Relaxed structures from a DFT study of Te on As's site at the As core of the 30° Shockley partial in GaAs (F-43m)

They can include metastable forms and reference structures, such as a clean host or a free molecule. Learned potentials proposed many of the starting structures, and made any amorphous part.

The defect in the dipole's cell (As287Ga288Te, charge +1), relaxed in r2SCAN:
576
Lattice="21.4436 -19.6645 0.9696 20.3312 19.6645 -0.8532 0 0 16.0337" pbc="T T T"
As 12.495 9.415 -0.362
Ga 28.724 10.218 -0.287
As 17.205 6.136 -0.185
As 24.155 6.121 -0.152
Ga 19.528 6.945 -0.152
Ga 26.461 6.933 -0.206
As 19.494 9.397 -0.164
As 26.428 9.385 -0.21
Ga 14.835 10.222 -0.235
Ga 21.811 10.208 -0.158
As 14.857 12.679 -0.207
Ga 24.117 13.475 -0.15
Ga 24.225 3.669 -0.098
As 21.808 12.662 -0.123
Ga 17.191 13.49 -0.133
As 24.137 15.931 -0.075
Ga 22.032 0.399 0.045
As 17.253 15.944 -0.047
Ga 19.583 16.778 -0.02
As 12.991 -0.486 0.118
Ga 15.236 0.402 0.061
Ga 26.861 -2.856 0.236
Ga 12.998 -2.954 0.281
As 31.644 -3.585 0.394
Ga 10.73 -6.318 0.469
Ga 31.622 -6.064 0.493
As 10.759 -3.906 0.475
As 8.392 -7.012 0.596
Ga 6.099 -2.907 0.721
Ga 34 -2.807 0.86
As 6.143 -0.426 0.862
Ga 3.9 0.442 0.968
As 41.225 -0.424 1.099
Ga 38.934 0.411 1.16
As 4.209 2.887 1.204
As 34.163 -0.366 1.278
Ga 6.557 3.709 1.269
As 6.62 6.158 1.364
Ga 34.488 3.745 1.505
As 34.526 6.186 1.536
Te 11.425 2.803 1.646
Ga 8.956 6.944 1.554
Ga 11.327 10.259 1.617
As 32.19 2.992 1.674
As 13.705 6.165 1.722
Ga 29.91 6.991 1.671
As 29.892 9.431 1.694
As 9.561 -0.649 1.768
Ga 13.961 3.741 1.815
Ga 27.683 3.676 1.85
As 27.624 6.132 1.79
Ga 16.045 6.969 1.806
As 16.01 9.417 1.784
As 22.964 9.388 1.842
Ga 18.338 10.221 1.838
Ga 25.274 10.197 1.804
As 25.261 12.648 1.835
As 18.444 2.857 1.911
As 25.385 2.855 1.91
Ga 20.759 3.673 1.92
As 20.686 6.124 1.862
Ga 23 6.936 1.853
As 18.344 12.674 1.875
Ga 20.664 13.489 1.893
As 23.222 -0.42 2.048
As 30.043 -0.409 1.954
Ga 25.523 0.402 2.009
As 20.711 15.944 1.977
Ga 23.025 16.774 1.958
As 16.293 -0.424 2.117
Ga 11.805 0.166 2.115
Ga 18.592 0.408 2.071
As 18.728 -16.79 2.208
Ga 21.036 -15.956 2.175
As 21.045 -3.686 2.191
Ga 16.416 -2.881 2.22
Ga 23.357 -2.87 2.191
As 21.102 -13.502 2.25
Ga 16.496 -12.672 2.312
Ga 23.418 -12.68 2.259
As 16.502 -10.222 2.335
As 23.445 -10.225 2.288
Ga 18.809 -9.407 2.29
Ga 25.767 -9.408 2.33
As 18.789 -6.954 2.275
As 25.765 -6.953 2.304
Ga 21.1 -6.138 2.257
As 14.122 -3.714 2.311
As 28.051 -3.676 2.283
Ga 30.373 -2.821 2.32
Ga 14.158 -6.17 2.354
Ga 28.09 -6.13 2.376
Ga 9.549 -3.042 2.41
Ga 32.171 0.653 2.376
As 30.446 -10.249 2.481
Ga 11.877 -9.448 2.467
As 11.862 -7.004 2.496
As 32.793 -6.932 2.534
Ga 7.232 -6.213 2.616
As 7.243 -3.768 2.672
Ga 35.137 -6.148 2.757
As 35.191 -3.692 2.842
Ga 7.478 0.409 2.762
Ga 37.547 -2.89 2.937
As 2.832 -0.424 2.976
Ga 0.546 0.421 3.035
As 37.79 -0.437 3.146
Ga 35.507 0.365 3.243
As 7.757 2.83 3.269
As 35.616 2.854 3.46
As 10.157 6.102 3.598
Ga 33.379 6.985 3.56
As 12.495 9.41 3.649
Ga 31.085 3.844 3.689
As 31.051 6.259 3.679
Ga 12.502 6.94 3.713
Ga 28.738 10.217 3.719
As 28.843 2.859 3.841
Ga 10.066 3.641 3.756
As 17.201 6.131 3.829
Ga 26.469 6.945 3.8
As 19.495 9.397 3.845
As 26.434 9.396 3.798
Ga 14.831 10.225 3.778
As 14.848 12.685 3.806
As 14.969 2.849 3.885
As 21.924 2.854 3.935
Ga 17.296 3.68 3.908
Ga 24.227 3.67 3.909
As 24.163 6.124 3.854
Ga 19.526 6.944 3.86
Ga 21.814 10.211 3.851
As 21.818 12.667 3.885
Ga 17.182 13.49 3.882
Ga 24.131 13.484 3.858
As 24.179 15.944 3.931
Ga 22.069 0.403 4.044
Ga 28.915 0.379 3.979
As 17.234 15.944 3.974
Ga 19.562 16.775 3.995
As 19.773 -0.419 4.067
As 26.629 -0.422 4.057
Ga 15.09 0.396 4.094
As 22.178 -16.782 4.173
Ga 17.575 -15.965 4.23
Ga 24.501 -15.947 4.185
As 17.582 -3.694 4.222
As 24.531 -3.69 4.219
Ga 19.883 -2.871 4.186
As 17.637 -13.506 4.298
As 24.576 -13.494 4.267
Ga 19.945 -12.683 4.263
Ga 26.901 -12.674 4.334
As 19.963 -10.227 4.292
As 26.945 -10.216 4.348
Ga 22.277 -9.408 4.288
As 15.329 -6.969 4.344
As 22.264 -6.955 4.27
Ga 17.632 -6.147 4.281
Ga 24.583 -6.142 4.293
Ga 12.952 -2.924 4.319
Ga 26.849 -2.865 4.252
As 12.771 -0.469 4.258
As 13.05 -10.244 4.439
Ga 15.349 -9.418 4.352
As 29.296 -6.928 4.406
As 31.66 -3.583 4.398
Ga 29.277 -9.397 4.458
Ga 10.672 -6.154 4.489
Ga 31.628 -6.063 4.499
As 10.638 -3.671 4.504
As 8.384 -6.998 4.605
Ga 6.165 -2.911 4.726
As 6.409 -0.443 4.827
Ga 34.041 -2.845 4.853
Ga 4.081 0.416 4.94
Ga 32.257 0.648 4.859
As 41.152 -0.425 5.128
Ga 38.863 0.414 5.202
As 4.231 2.874 5.205
As 34.38 -0.433 5.274
Ga 6.565 3.689 5.277
As 6.638 6.148 5.364
Ga 34.51 3.75 5.484
As 34.534 6.19 5.544
As 32.228 2.972 5.637
Ga 8.972 6.953 5.567
Ga 11.327 10.263 5.626
As 11.389 2.784 5.737
As 13.683 6.123 5.741
Ga 29.905 7.001 5.71
As 29.89 9.438 5.715
Ga 13.73 3.667 5.828
Ga 27.674 3.681 5.828
As 27.619 6.136 5.799
Ga 16.022 6.943 5.817
As 16.001 9.399 5.791
Ga 18.331 10.211 5.846
Ga 25.273 10.194 5.814
As 25.258 12.644 5.85
As 30.245 -0.352 5.948
As 18.457 2.856 5.928
As 25.378 2.855 5.92
Ga 20.767 3.674 5.932
As 20.689 6.124 5.87
Ga 23.002 6.935 5.858
As 22.964 9.387 5.851
As 18.344 12.665 5.879
Ga 20.665 13.486 5.897
Ga 18.608 0.406 6.046
Ga 25.486 0.402 6.047
As 20.716 15.942 5.974
Ga 23.031 16.779 5.952
As 16.315 -0.425 6.073
As 23.195 -0.423 6.076
As 18.712 -16.788 6.22
Ga 21.025 -15.954 6.187
As 21.041 -3.687 6.206
Ga 16.418 -2.88 6.215
Ga 23.352 -2.872 6.204
As 21.096 -13.499 6.26
Ga 16.502 -12.669 6.318
Ga 23.412 -12.672 6.27
As 16.503 -10.22 6.349
As 23.446 -10.218 6.296
Ga 18.809 -9.406 6.302
Ga 25.77 -9.4 6.341
As 18.787 -6.954 6.29
As 25.773 -6.943 6.312
Ga 21.098 -6.139 6.269
As 14.129 -3.726 6.302
As 28.075 -3.657 6.287
Ga 30.402 -2.783 6.317
Ga 11.605 0.373 6.298
Ga 11.877 -9.451 6.442
As 11.866 -7.009 6.44
Ga 14.165 -6.178 6.353
Ga 28.101 -6.116 6.382
As 30.446 -10.244 6.489
As 32.79 -6.929 6.545
Ga 7.228 -6.221 6.635
Ga 9.521 -3.02 6.628
As 7.224 -3.779 6.718
Ga 35.131 -6.144 6.777
As 35.176 -3.688 6.878
As 2.867 -0.418 6.915
Ga 37.527 -2.878 6.958
Ga 0.576 0.421 6.992
Ga 7.343 0.438 6.952
As 37.706 -0.419 7.201
As 9.503 -0.624 7.264
Ga 35.41 0.442 7.334
As 7.75 2.858 7.287
As 35.598 2.9 7.48
Ga 10.135 3.615 7.641
As 10.15 6.092 7.603
Ga 33.372 6.989 7.567
Ga 31.088 3.725 7.675
As 31.071 6.178 7.678
Ga 12.485 6.944 7.712
As 12.494 9.414 7.656
Ga 28.725 10.219 7.731
As 28.816 2.883 7.839
As 17.201 6.135 7.836
Ga 26.462 6.934 7.812
As 26.428 9.385 7.808
Ga 14.832 10.22 7.784
As 14.857 12.678 7.811
Ga 29.002 0.439 7.912
As 14.951 2.853 7.856
As 21.921 2.851 7.949
Ga 17.268 3.686 7.901
Ga 24.226 3.67 7.921
As 24.155 6.121 7.865
Ga 19.524 6.944 7.867
As 19.492 9.396 7.854
Ga 21.809 10.207 7.859
As 21.807 12.661 7.895
Ga 17.189 13.489 7.885
Ga 24.116 13.475 7.867
As 24.136 15.93 7.942
As 26.702 -0.409 8.033
As 17.252 15.943 7.97
Ga 19.581 16.777 7.997
As 19.73 -0.417 8.087
Ga 15.216 0.414 8.075
Ga 22.032 0.399 8.064
As 22.183 -16.783 8.172
Ga 17.575 -15.96 8.245
Ga 24.506 -15.95 8.184
As 17.565 -3.688 8.234
As 24.541 -3.682 8.225
Ga 19.87 -2.869 8.197
As 12.971 -0.459 8.169
As 17.636 -13.503 8.309
As 24.579 -13.496 8.266
Ga 19.944 -12.681 8.274
Ga 26.909 -12.684 8.332
As 19.966 -10.226 8.3
Ga 22.28 -9.406 8.297
As 22.27 -6.952 8.278
Ga 17.62 -6.143 8.292
Ga 24.589 -6.135 8.3
Ga 12.987 -2.925 8.311
Ga 26.861 -2.855 8.252
As 13.029 -10.225 8.448
As 26.946 -10.223 8.354
Ga 15.338 -9.419 8.363
As 15.315 -6.967 8.358
As 29.292 -6.928 8.416
As 31.644 -3.583 8.41
Ga 29.276 -9.398 8.466
Ga 10.73 -6.312 8.489
Ga 31.622 -6.063 8.51
As 10.757 -3.901 8.497
As 8.393 -7.011 8.614
Ga 6.097 -2.904 8.738
Ga 34 -2.806 8.877
As 6.134 -0.427 8.878
Ga 3.895 0.444 8.983
As 41.222 -0.425 9.115
Ga 38.932 0.411 9.176
As 4.21 2.887 9.218
As 34.163 -0.366 9.295
Ga 6.565 3.695 9.278
As 6.628 6.152 9.38
Ga 34.489 3.744 9.522
As 34.526 6.186 9.552
Ga 8.97 6.943 9.566
Ga 11.325 10.263 9.631
As 11.428 2.809 9.688
As 32.19 2.992 9.691
As 13.69 6.135 9.736
Ga 29.911 6.992 9.689
As 29.892 9.432 9.711
As 9.579 -0.625 9.788
Ga 13.743 3.682 9.815
As 27.625 6.132 9.807
Ga 16.021 6.951 9.822
As 16.003 9.405 9.801
Ga 25.274 10.199 9.821
As 18.436 2.857 9.928
As 25.388 2.855 9.927
Ga 20.752 3.672 9.937
Ga 27.685 3.676 9.867
As 20.684 6.124 9.879
Ga 22.998 6.936 9.87
As 22.964 9.388 9.859
Ga 18.331 10.215 9.855
As 18.341 12.67 9.891
As 25.264 12.651 9.852
Ga 20.661 13.487 9.91
As 30.044 -0.408 9.971
Ga 25.524 0.402 10.026
As 20.709 15.942 9.994
Ga 23.024 16.773 9.974
As 16.279 -0.415 10.134
As 23.223 -0.42 10.066
Ga 11.76 0.394 10.098
Ga 18.579 0.409 10.088
As 18.724 -16.79 10.224
Ga 21.031 -15.956 10.19
As 21.046 -3.686 10.208
Ga 16.41 -2.87 10.236
Ga 23.358 -2.87 10.209
As 21.1 -13.501 10.266
Ga 16.497 -12.674 10.329
Ga 23.416 -12.678 10.275
As 23.444 -10.223 10.304
Ga 18.809 -9.407 10.307
Ga 25.766 -9.406 10.345
As 18.79 -6.955 10.292
As 25.764 -6.951 10.32
Ga 21.101 -6.138 10.274
As 14.118 -3.707 10.328
As 28.051 -3.673 10.299
Ga 30.373 -2.82 10.336
As 16.503 -10.225 10.352
Ga 14.156 -6.164 10.372
Ga 28.088 -6.126 10.391
Ga 9.554 -3.016 10.427
Ga 32.171 0.653 10.394
As 30.445 -10.248 10.495
Ga 11.877 -9.447 10.484
As 11.862 -7.002 10.514
As 32.793 -6.929 10.55
Ga 7.234 -6.206 10.632
As 7.25 -3.76 10.687
Ga 35.136 -6.147 10.773
Ga 7.488 0.414 10.76
As 35.191 -3.691 10.859
Ga 37.547 -2.889 10.954
As 2.829 -0.426 10.991
Ga 0.544 0.42 11.052
As 37.791 -0.437 11.163
Ga 35.508 0.365 11.26
As 7.783 2.831 11.267
As 35.615 2.854 11.477
Ga 10.152 3.599 11.588
As 10.158 6.083 11.6
Ga 33.379 6.984 11.577
Ga 31.086 3.844 11.706
As 31.051 6.258 11.696
Ga 12.488 6.943 11.707
As 12.494 9.413 11.663
Ga 28.738 10.219 11.736
As 17.194 6.128 11.841
Ga 26.469 6.945 11.816
As 26.434 9.397 11.814
Ga 14.829 10.225 11.792
As 14.848 12.685 11.822
As 14.929 2.855 11.862
As 21.925 2.853 11.948
As 28.844 2.859 11.859
Ga 17.259 3.676 11.911
Ga 24.227 3.67 11.924
As 24.163 6.124 11.871
Ga 19.519 6.941 11.875
As 19.493 9.395 11.861
Ga 21.812 10.21 11.867
As 21.818 12.666 11.901
Ga 17.181 13.49 11.898
Ga 24.131 13.484 11.874
As 24.18 15.944 11.947
Ga 28.916 0.379 11.996
As 17.235 15.944 11.991
Ga 19.562 16.775 12.012
As 19.77 -0.419 12.08
As 26.629 -0.421 12.074
Ga 15.059 0.41 12.107
Ga 22.066 0.403 12.059
As 22.172 -16.782 12.186
Ga 17.575 -15.966 12.248
Ga 24.493 -15.946 12.191
As 17.58 -3.692 12.235
As 24.531 -3.69 12.236
Ga 19.882 -2.871 12.202
As 12.732 -0.436 12.221
As 17.637 -13.507 12.316
As 24.574 -13.493 12.28
Ga 19.944 -12.683 12.28
Ga 26.901 -12.672 12.338
As 19.963 -10.227 12.309
Ga 22.277 -9.408 12.305
As 22.264 -6.955 12.287
Ga 17.632 -6.145 12.297
Ga 24.584 -6.141 12.31
Ga 12.94 -2.891 12.319
Ga 26.849 -2.864 12.269
As 26.943 -10.214 12.362
Ga 15.35 -9.42 12.367
As 15.331 -6.971 12.356
As 29.295 -6.921 12.42
As 31.66 -3.581 12.415
As 13.05 -10.245 12.455
Ga 29.274 -9.389 12.465
Ga 10.671 -6.15 12.505
Ga 31.628 -6.061 12.515
As 10.638 -3.667 12.517
As 8.384 -6.996 12.621
Ga 6.166 -2.908 12.737
As 6.41 -0.441 12.828
Ga 34.041 -2.844 12.87
Ga 32.257 0.648 12.877
Ga 4.082 0.416 12.952
As 41.153 -0.425 13.146
Ga 38.864 0.414 13.22
As 4.223 2.875 13.208
Ga 6.552 3.693 13.242
As 34.381 -0.432 13.291
As 6.632 6.151 13.37
Ga 34.51 3.749 13.501
Ga 8.962 6.97 13.54
As 34.534 6.19 13.561
Ga 11.328 10.265 13.636
As 11.386 2.779 13.683
As 32.229 2.972 13.655
As 13.683 6.124 13.74
Ga 29.905 7.001 13.726
As 29.89 9.438 13.731
Ga 13.724 3.67 13.822
Ga 27.674 3.681 13.844
As 27.619 6.136 13.815
Ga 16.022 6.943 13.829
As 16.001 9.399 13.806
Ga 25.273 10.195 13.83
As 18.454 2.856 13.924
As 25.378 2.854 13.936
Ga 20.765 3.673 13.941
As 20.688 6.124 13.884
Ga 23.001 6.935 13.874
As 22.964 9.387 13.867
Ga 18.331 10.211 13.862
As 25.258 12.646 13.866
As 18.345 12.666 13.895
Ga 20.665 13.487 13.913
As 30.245 -0.352 13.965
As 20.718 15.943 13.991
Ga 23.033 16.779 13.968
As 16.308 -0.424 14.076
As 23.195 -0.423 14.092
Ga 18.602 0.406 14.058
Ga 25.485 0.402 14.064
As 18.713 -16.788 14.238
Ga 21.026 -15.954 14.203
As 21.041 -3.687 14.222
Ga 16.416 -2.879 14.227
Ga 23.352 -2.872 14.221
As 21.096 -13.499 14.277
Ga 16.502 -12.67 14.335
Ga 23.412 -12.672 14.284
As 23.446 -10.218 14.313
Ga 18.81 -9.406 14.319
As 18.787 -6.954 14.305
As 25.773 -6.943 14.329
Ga 21.098 -6.139 14.286
As 14.127 -3.724 14.295
As 28.075 -3.656 14.305
Ga 30.402 -2.783 14.335
Ga 11.611 0.376 14.289
As 16.503 -10.22 14.365
Ga 25.77 -9.399 14.355
Ga 14.164 -6.177 14.361
Ga 28.101 -6.116 14.399
As 30.443 -10.232 14.494
Ga 11.877 -9.452 14.458
As 11.866 -7.01 14.453
As 32.79 -6.927 14.561
Ga 9.524 -3.02 14.64
Ga 7.229 -6.218 14.651
As 7.224 -3.775 14.732
Ga 35.132 -6.143 14.793
As 35.176 -3.687 14.895
As 2.872 -0.417 14.932
Ga 37.527 -2.877 14.975
Ga 0.58 0.421 15.009
Ga 7.345 0.419 14.954
As 37.707 -0.419 15.219
As 9.514 -0.62 15.278
As 7.684 2.856 15.279
Ga 35.411 0.443 15.351
Ga 9.998 3.715 15.41
As 35.599 2.9 15.498
As 10.138 6.147 15.597
Ga 33.372 6.989 15.584
Ga 31.087 3.725 15.692
As 31.07 6.177 15.694
Ga 12.5 6.946 15.708
As 14.981 2.845 15.842
Ga 29.002 0.439 15.929
As 28.815 2.883 15.856
Ga 17.297 3.686 15.906
As 26.701 -0.409 16.05
As 21.919 2.851 15.961
As 19.729 -0.417 16.098
As 22.187 -16.783 16.189
Ga 24.51 -15.95 16.196
As 17.564 -3.689 16.246
As 24.541 -3.683 16.242
Ga 19.869 -2.869 16.212
Ga 17.576 -15.96 16.264
As 17.637 -13.503 16.327
As 24.579 -13.496 16.282
Ga 19.945 -12.681 16.291
Ga 26.906 -12.683 16.339
As 19.966 -10.226 16.318
Ga 22.28 -9.406 16.315
As 22.27 -6.952 16.295
Ga 17.62 -6.144 16.307
Ga 24.59 -6.136 16.317
As 26.945 -10.223 16.37
Ga 15.337 -9.418 16.378
As 15.314 -6.965 16.37
As 29.292 -6.93 16.433
As 13.029 -10.225 16.464
Ga 29.276 -9.401 16.48
